Relaxed structures from a DFT study of C on As's site at the Ga core of the perfect 60° dislocation in GaAs (F-43m)

They can include metastable forms and reference structures, such as a clean host or a free molecule. Learned potentials proposed many of the starting structures, and made any amorphous part.

Carriers that the clean core traps (288 As and 288 Ga atoms, charge +2), relaxed in r2SCAN:
576
Lattice="18.9511 -19.7375 -0.8986 22.6495 19.7375 0.508 0 0 16.0337" pbc="T T T"
As 24.825 -0.434 -0.227
As 23.015 -3.707 0.008
Ga 18.337 -2.876 -0.01
Ga 25.325 -2.872 0.013
Ga 23.185 -6.172 0.138
As 16.095 -3.75 0.079
As 20.643 -16.86 0.211
Ga 23.023 -16.024 0.206
As 23.19 -13.557 0.236
As 25.609 -10.274 0.229
Ga 20.931 -9.452 0.221
As 20.876 -6.99 0.159
As 27.96 -6.922 0.205
Ga 16.271 -6.191 0.219
As 30.338 -3.438 0.189
Ga 16.119 -16.037 0.267
As 16.277 -13.582 0.329
Ga 25.555 -12.764 0.251
Ga 18.581 -12.741 0.265
As 18.626 -10.284 0.267
Ga 27.956 -9.441 0.27
Ga 30.302 -5.995 0.272
Ga 14.072 -9.48 0.385
As 14.013 -7.057 0.388
Ga 11.644 -3.011 0.408
As 11.136 -0.638 0.381
As 11.787 -10.288 0.515
Ga 32.876 -2.743 0.495
Ga 9.477 -6.365 0.62
As 7.163 -7.048 0.727
As 9.471 -3.984 0.749
As 40.425 -0.436 0.665
As 33.501 -0.321 0.741
Ga 35.909 0.441 0.694
As 36.458 2.866 0.84
Ga 5.172 -2.853 0.879
Ga 1.194 0.442 1.048
Ga 32.14 3.969 1.01
Ga 34.446 7.044 0.963
As 5.707 -0.437 1.074
Ga 8.13 0.337 1.068
As 8.82 2.746 1.138
As 32.133 6.357 1.066
As 29.904 3.111 1.152
Ga 27.564 7.075 1.244
Ga 29.816 10.282 1.166
Ga 11.356 3.454 1.266
As 11.315 6.003 1.25
Ga 13.651 6.923 1.327
As 13.658 9.444 1.275
As 27.523 9.496 1.26
Ga 16.002 10.269 1.349
Ga 25.332 13.59 1.341
Ga 25.451 3.741 1.419
As 18.405 6.151 1.41
As 25.315 6.187 1.358
Ga 20.711 6.98 1.406
As 20.669 9.443 1.378
Ga 22.973 10.28 1.352
As 23.029 12.739 1.381
As 16.064 12.758 1.355
Ga 18.423 13.555 1.397
As 25.506 16.043 1.423
As 14.445 -0.537 1.543
As 16.252 2.836 1.464
As 23.213 2.858 1.51
Ga 18.556 3.686 1.495
As 18.622 16.021 1.46
Ga 20.995 16.863 1.466
Ga 16.677 0.389 1.668
Ga 23.625 0.419 1.734
As 21.365 -0.439 1.75
As 28.275 -0.36 1.776
As 19.517 -3.713 2.017
Ga 21.798 -2.881 1.981
As 26.605 -3.658 2.062
Ga 14.93 -2.92 2.064
Ga 28.951 -2.774 2.121
Ga 30.27 0.901 2.069
Ga 19.533 -16.023 2.221
Ga 22.041 -12.733 2.24
As 22.095 -10.267 2.228
Ga 24.427 -9.453 2.223
As 17.422 -7.011 2.224
As 24.391 -6.977 2.158
Ga 19.703 -6.17 2.154
Ga 26.719 -6.139 2.184
As 17.197 -16.884 2.26
As 19.711 -13.564 2.264
Ga 15.182 -12.73 2.346
As 29.119 -10.319 2.293
Ga 17.487 -9.459 2.275
As 31.477 -6.889 2.307
As 15.202 -10.294 2.376
Ga 12.873 -6.262 2.408
As 12.745 -3.85 2.394
Ga 10.641 -9.52 2.54
Ga 33.854 -6.125 2.454
As 34.015 -3.64 2.507
As 10.615 -7.121 2.599
Ga 36.449 -2.865 2.569
As 36.968 -0.432 2.688
Ga 39.348 0.419 2.677
Ga 6.075 -6.205 2.754
Ga 8.462 -3.088 2.793
Ga 32.571 0.726 2.789
As 6.161 -3.775 2.86
Ga 35.461 3.789 2.862
As 35.541 6.211 2.947
As 2.269 -0.413 3.047
As 33.171 3.083 2.985
As 9.045 -0.722 3.095
Ga 4.646 0.439 3.075
As 5.202 2.865 3.107
Ga 7.651 3.623 3.136
Ga 30.999 7.116 3.092
As 30.966 9.517 3.149
Ga 28.765 3.905 3.173
As 7.76 6.114 3.161
As 28.719 6.312 3.233
Ga 10.139 6.89 3.233
As 12.667 2.708 3.309
As 24.113 9.456 3.35
Ga 12.488 10.317 3.258
Ga 26.394 10.305 3.28
As 26.427 12.742 3.33
Ga 13.146 0.242 3.426
As 26.601 2.912 3.43
Ga 14.988 3.638 3.424
As 14.878 6.123 3.355
As 21.883 6.158 3.416
Ga 17.206 6.965 3.4
Ga 24.162 7.005 3.365
As 17.18 9.443 3.363
Ga 19.508 10.262 3.381
As 19.572 12.729 3.399
Ga 21.9 13.564 3.394
Ga 24.433 16.891 3.441
As 19.767 2.857 3.525
Ga 22.044 3.701 3.498
As 22.099 16.024 3.462
As 17.898 -0.442 3.719
Ga 20.163 0.41 3.714
Ga 27.048 0.495 3.729
As 24.825 -0.434 3.781
As 23.015 -3.707 4.016
Ga 18.337 -2.876 3.998
Ga 25.325 -2.871 4.021
Ga 23.185 -6.172 4.146
As 16.095 -3.749 4.088
As 20.642 -16.86 4.219
Ga 23.023 -16.024 4.214
As 23.19 -13.557 4.245
As 25.609 -10.274 4.238
Ga 20.932 -9.452 4.229
As 20.876 -6.99 4.167
As 27.96 -6.922 4.213
Ga 16.271 -6.191 4.227
As 30.338 -3.438 4.197
Ga 16.12 -16.037 4.275
As 16.277 -13.582 4.338
Ga 25.555 -12.765 4.259
Ga 18.581 -12.741 4.274
As 18.626 -10.284 4.275
Ga 27.956 -9.441 4.278
Ga 30.302 -5.995 4.28
Ga 14.072 -9.48 4.394
As 14.013 -7.057 4.396
Ga 11.644 -3.011 4.417
As 11.136 -0.639 4.389
As 11.787 -10.288 4.523
Ga 32.876 -2.743 4.503
Ga 9.477 -6.366 4.629
As 7.163 -7.048 4.736
As 40.424 -0.435 4.674
As 33.502 -0.321 4.75
Ga 35.909 0.442 4.703
As 9.471 -3.984 4.758
As 36.459 2.866 4.848
Ga 5.172 -2.853 4.887
Ga 32.141 3.969 5.019
Ga 34.446 7.044 4.971
As 5.707 -0.437 5.082
Ga 8.13 0.337 5.077
Ga 1.194 0.441 5.056
As 8.82 2.746 5.146
As 32.132 6.357 5.074
As 29.904 3.111 5.16
Ga 29.816 10.282 5.175
Ga 11.355 3.454 5.274
As 11.315 6.003 5.259
Ga 13.651 6.923 5.336
Ga 27.564 7.075 5.254
As 13.658 9.444 5.284
As 27.523 9.496 5.269
Ga 25.332 13.59 5.349
Ga 25.451 3.741 5.428
As 18.405 6.151 5.418
As 25.315 6.187 5.366
Ga 20.711 6.98 5.415
As 20.669 9.443 5.386
Ga 16.002 10.269 5.358
Ga 22.973 10.28 5.361
As 23.029 12.738 5.39
As 16.064 12.758 5.364
Ga 18.423 13.555 5.405
As 25.506 16.043 5.431
As 16.252 2.836 5.472
As 23.213 2.858 5.519
Ga 18.556 3.686 5.503
As 18.622 16.021 5.468
Ga 20.994 16.863 5.474
As 14.445 -0.537 5.551
Ga 16.677 0.389 5.676
Ga 23.625 0.419 5.743
As 21.365 -0.439 5.759
As 28.275 -0.36 5.784
As 19.517 -3.713 6.025
Ga 21.798 -2.881 5.99
As 26.605 -3.658 6.07
Ga 14.93 -2.92 6.072
Ga 28.952 -2.773 6.13
Ga 30.269 0.902 6.077
Ga 19.533 -16.023 6.229
Ga 22.041 -12.733 6.248
As 22.095 -10.267 6.236
Ga 24.427 -9.453 6.231
As 17.422 -7.011 6.233
As 24.391 -6.977 6.167
Ga 19.703 -6.17 6.163
Ga 26.719 -6.139 6.193
As 17.197 -16.884 6.269
As 19.711 -13.564 6.272
As 29.119 -10.319 6.302
Ga 17.487 -9.459 6.283
As 31.477 -6.889 6.316
Ga 15.183 -12.73 6.354
As 15.202 -10.294 6.384
Ga 12.873 -6.262 6.417
As 12.745 -3.85 6.403
Ga 10.641 -9.52 6.549
Ga 33.854 -6.125 6.463
As 34.015 -3.64 6.515
As 10.615 -7.122 6.607
Ga 36.449 -2.865 6.578
As 36.967 -0.432 6.697
Ga 39.347 0.418 6.686
Ga 6.075 -6.205 6.763
Ga 8.462 -3.087 6.801
Ga 32.571 0.727 6.797
As 6.161 -3.775 6.868
Ga 35.462 3.789 6.87
As 33.172 3.083 6.993
As 35.541 6.211 6.956
As 9.046 -0.722 7.104
As 2.269 -0.413 7.056
Ga 4.646 0.439 7.084
As 5.202 2.865 7.116
Ga 7.651 3.623 7.145
Ga 30.999 7.116 7.101
Ga 28.766 3.904 7.181
As 7.76 6.114 7.17
As 28.719 6.311 7.241
Ga 10.139 6.89 7.242
As 30.966 9.517 7.158
As 12.667 2.708 7.317
Ga 12.488 10.317 7.267
Ga 26.394 10.306 7.288
As 26.427 12.743 7.338
Ga 13.146 0.242 7.434
As 26.601 2.912 7.439
Ga 14.988 3.638 7.433
As 14.878 6.123 7.364
As 21.883 6.158 7.424
Ga 17.206 6.965 7.408
Ga 24.162 7.005 7.374
As 17.18 9.442 7.371
As 24.113 9.456 7.358
Ga 19.508 10.262 7.389
As 19.572 12.729 7.407
Ga 21.9 13.564 7.402
Ga 24.433 16.891 7.449
As 19.767 2.857 7.533
Ga 22.043 3.702 7.507
As 22.099 16.024 7.47
As 17.898 -0.442 7.727
Ga 20.163 0.41 7.723
Ga 27.048 0.495 7.737
As 24.825 -0.434 7.79
As 23.015 -3.707 8.025
Ga 18.337 -2.876 8.006
Ga 25.325 -2.871 8.03
As 16.095 -3.75 8.096
As 20.643 -16.86 8.228
Ga 23.023 -16.024 8.223
As 25.609 -10.274 8.246
Ga 20.932 -9.452 8.238
As 20.876 -6.99 8.176
As 27.96 -6.922 8.222
Ga 16.271 -6.191 8.236
Ga 23.185 -6.172 8.155
As 30.338 -3.438 8.206
Ga 16.12 -16.037 8.283
As 16.277 -13.582 8.346
As 23.19 -13.557 8.253
Ga 25.555 -12.764 8.268
Ga 18.581 -12.741 8.282
As 18.626 -10.284 8.284
Ga 27.956 -9.441 8.287
Ga 30.302 -5.995 8.289
Ga 14.072 -9.48 8.402
As 14.013 -7.057 8.405
Ga 11.644 -3.011 8.425
As 11.136 -0.638 8.398
As 11.787 -10.289 8.531
Ga 32.876 -2.743 8.512
Ga 9.477 -6.365 8.637
As 7.163 -7.048 8.744
As 40.425 -0.436 8.682
Ga 35.909 0.442 8.712
As 9.471 -3.984 8.766
As 33.5 -0.32 8.758
Ga 5.172 -2.853 8.896
As 36.458 2.866 8.857
Ga 32.141 3.969 9.027
Ga 34.446 7.043 8.98
As 5.707 -0.437 9.09
Ga 8.13 0.337 9.085
Ga 1.194 0.442 9.064
As 32.132 6.357 9.083
As 8.82 2.746 9.155
As 29.905 3.109 9.168
Ga 29.816 10.282 9.183
Ga 11.356 3.454 9.283
As 11.315 6.003 9.267
Ga 13.651 6.923 9.344
Ga 27.564 7.076 9.262
As 13.658 9.444 9.292
As 27.523 9.496 9.277
Ga 25.451 3.741 9.437
As 18.405 6.151 9.426
As 25.315 6.186 9.375
Ga 20.711 6.98 9.423
As 20.669 9.443 9.395
Ga 16.002 10.269 9.366
Ga 22.973 10.28 9.369
As 23.029 12.739 9.398
As 16.064 12.758 9.372
Ga 18.423 13.555 9.413
Ga 25.332 13.59 9.358
As 25.506 16.043 9.44
As 16.252 2.836 9.481
As 23.213 2.858 9.527
Ga 18.556 3.686 9.512
As 18.622 16.021 9.477
Ga 20.994 16.863 9.483
As 14.445 -0.537 9.56
Ga 16.677 0.389 9.685
As 21.364 -0.439 9.767
As 28.275 -0.36 9.793
Ga 23.625 0.419 9.752
As 19.517 -3.713 10.034
Ga 21.798 -2.881 9.998
As 26.605 -3.658 10.079
Ga 14.93 -2.92 10.081
Ga 28.952 -2.774 10.138
Ga 30.269 0.901 10.093
Ga 19.533 -16.023 10.238
As 22.095 -10.267 10.245
Ga 24.427 -9.453 10.24
As 17.422 -7.011 10.241
As 24.391 -6.977 10.175
Ga 19.703 -6.17 10.171
Ga 26.719 -6.139 10.201
As 17.197 -16.884 10.277
As 19.711 -13.564 10.281
Ga 22.041 -12.733 10.257
As 29.119 -10.319 10.31
Ga 17.487 -9.459 10.292
As 31.477 -6.889 10.324
Ga 15.183 -12.729 10.363
As 15.202 -10.294 10.393
Ga 12.873 -6.262 10.425
As 12.745 -3.85 10.411
Ga 33.854 -6.126 10.471
As 34.015 -3.64 10.523
Ga 10.642 -9.52 10.557
As 10.615 -7.121 10.616
Ga 36.45 -2.865 10.586
As 36.969 -0.433 10.705
Ga 39.348 0.419 10.694
Ga 6.075 -6.205 10.771
Ga 8.462 -3.088 10.81
Ga 32.573 0.727 10.807
As 6.161 -3.775 10.877
Ga 35.462 3.789 10.878
As 33.172 3.084 11.001
As 35.541 6.211 10.964
As 9.045 -0.722 11.112
As 2.269 -0.413 11.064
Ga 4.646 0.439 11.092
As 5.202 2.865 11.124
Ga 30.999 7.116 11.109
Ga 7.651 3.623 11.153
Ga 28.765 3.905 11.188
As 7.76 6.114 11.178
As 28.719 6.312 11.249
As 30.966 9.517 11.166
As 12.667 2.708 11.326
Ga 10.139 6.89 11.25
Ga 12.488 10.317 11.275
Ga 26.394 10.306 11.297
As 26.427 12.742 11.347
Ga 13.146 0.242 11.443
As 26.602 2.911 11.447
Ga 14.988 3.638 11.441
As 14.878 6.123 11.372
As 21.883 6.158 11.433
Ga 17.206 6.965 11.416
Ga 24.162 7.005 11.382
As 17.18 9.443 11.379
As 24.113 9.456 11.367
Ga 19.508 10.262 11.398
As 19.572 12.729 11.416
Ga 21.9 13.564 11.411
As 19.767 2.857 11.542
Ga 22.044 3.701 11.515
As 22.099 16.024 11.479
Ga 24.433 16.891 11.457
As 17.898 -0.442 11.736
Ga 20.163 0.41 11.731
Ga 27.047 0.493 11.745
As 24.824 -0.433 11.798
As 23.015 -3.707 12.033
Ga 18.337 -2.876 12.015
Ga 25.325 -2.871 12.038
As 16.095 -3.749 12.104
As 20.643 -16.86 12.236
Ga 23.023 -16.024 12.231
Ga 20.932 -9.452 12.246
As 20.876 -6.99 12.184
As 27.96 -6.922 12.23
Ga 16.271 -6.191 12.244
Ga 23.185 -6.172 12.163
As 30.338 -3.438 12.215
Ga 16.12 -16.037 12.292
As 23.19 -13.557 12.261
Ga 25.555 -12.764 12.276
Ga 18.581 -12.741 12.291
As 18.626 -10.284 12.292
As 25.609 -10.274 12.255
Ga 27.956 -9.441 12.295
Ga 30.302 -5.995 12.297
As 16.277 -13.582 12.354
Ga 14.072 -9.48 12.411
As 14.013 -7.057 12.413
Ga 11.644 -3.011 12.434
As 11.136 -0.639 12.406
As 11.787 -10.288 12.54
Ga 32.877 -2.743 12.52
Ga 9.477 -6.366 12.646
As 40.425 -0.436 12.69
Ga 35.911 0.441 12.72
As 7.163 -7.048 12.752
As 9.471 -3.984 12.775
As 33.504 -0.321 12.767
Ga 5.172 -2.853 12.904
As 36.458 2.866 12.865
Ga 32.141 3.969 13.035
Ga 34.446 7.043 12.988
As 5.707 -0.437 13.099
Ga 8.13 0.336 13.093
Ga 1.194 0.442 13.073
As 32.132 6.357 13.091
As 8.82 2.746 13.163
As 29.904 3.108 13.175
Ga 29.816 10.282 13.191
Ga 11.355 3.454 13.291
As 11.315 6.003 13.275
Ga 27.564 7.076 13.27
As 13.658 9.444 13.301
As 27.523 9.496 13.286
Ga 25.451 3.741 13.444
As 18.405 6.151 13.435
As 25.315 6.187 13.383
Ga 13.651 6.923 13.352
Ga 20.711 6.98 13.431
As 20.669 9.443 13.403
Ga 16.002 10.269 13.374
Ga 22.973 10.28 13.378
As 23.029 12.739 13.407
As 16.064 12.758 13.38
Ga 18.423 13.555 13.422
Ga 25.332 13.59 13.366
As 25.506 16.043 13.448
As 16.252 2.836 13.489
As 23.213 2.858 13.535
Ga 18.556 3.686 13.52
As 18.622 16.021 13.485
Ga 20.994 16.863 13.491
As 14.445 -0.537 13.568
Ga 16.677 0.389 13.693
As 21.364 -0.439 13.776
As 28.275 -0.361 13.801
Ga 23.625 0.419 13.76
As 19.517 -3.713 14.042
Ga 21.798 -2.881 14.007
As 26.605 -3.658 14.087
Ga 14.93 -2.92 14.089
Ga 28.951 -2.774 14.147
Ga 30.272 0.898 14.089
Ga 19.534 -16.023 14.246
Ga 24.427 -9.453 14.248
As 17.422 -7.011 14.25
As 24.391 -6.977 14.184
Ga 19.703 -6.17 14.18
Ga 26.719 -6.139 14.21
As 17.198 -16.884 14.286
As 19.711 -13.564 14.289
Ga 22.041 -12.733 14.265
As 22.095 -10.267 14.253
As 29.119 -10.319 14.318
Ga 17.487 -9.459 14.3
As 31.477 -6.889 14.333
Ga 15.183 -12.73 14.371
As 15.202 -10.294 14.401
Ga 12.873 -6.262 14.433
As 12.745 -3.85 14.42
Ga 33.854 -6.126 14.479
As 34.015 -3.64 14.532
Ga 10.641 -9.52 14.566
As 10.615 -7.122 14.624
Ga 36.45 -2.865 14.595
As 36.969 -0.433 14.714
Ga 39.348 0.419 14.703
Ga 6.075 -6.205 14.779
Ga 8.462 -3.087 14.818
Ga 32.572 0.726 14.813
As 6.161 -3.775 14.885
Ga 35.461 3.789 14.887
As 33.171 3.083 15.01
As 35.541 6.211 14.973
As 9.046 -0.722 15.12
As 2.269 -0.413 15.072
Ga 4.646 0.439 15.101
As 5.202 2.865 15.133
Ga 30.999 7.116 15.118
Ga 7.651 3.623 15.162
Ga 28.766 3.903 15.197
As 7.76 6.114 15.186
As 30.966 9.517 15.175
As 12.667 2.708 15.334
As 28.719 6.311 15.257
Ga 10.139 6.89 15.259
Ga 12.488 10.317 15.284
Ga 26.394 10.306 15.305
Ga 14.988 3.638 15.45
As 14.878 6.123 15.381
As 21.883 6.158 15.441
Ga 17.206 6.965 15.425
Ga 24.162 7.005 15.39
As 17.18 9.442 15.388
As 24.113 9.456 15.375
Ga 19.508 10.262 15.406
As 19.572 12.729 15.424
As 26.427 12.743 15.355
Ga 21.9 13.564 15.419
Ga 13.146 0.242 15.451
As 19.767 2.857 15.55
As 26.601 2.912 15.455
Ga 22.044 3.702 15.524
As 22.099 16.024 15.487
Ga 24.433 16.891 15.466
As 17.898 -0.442 15.744
Ga 20.163 0.41 15.74
Ga 27.048 0.495 15.754
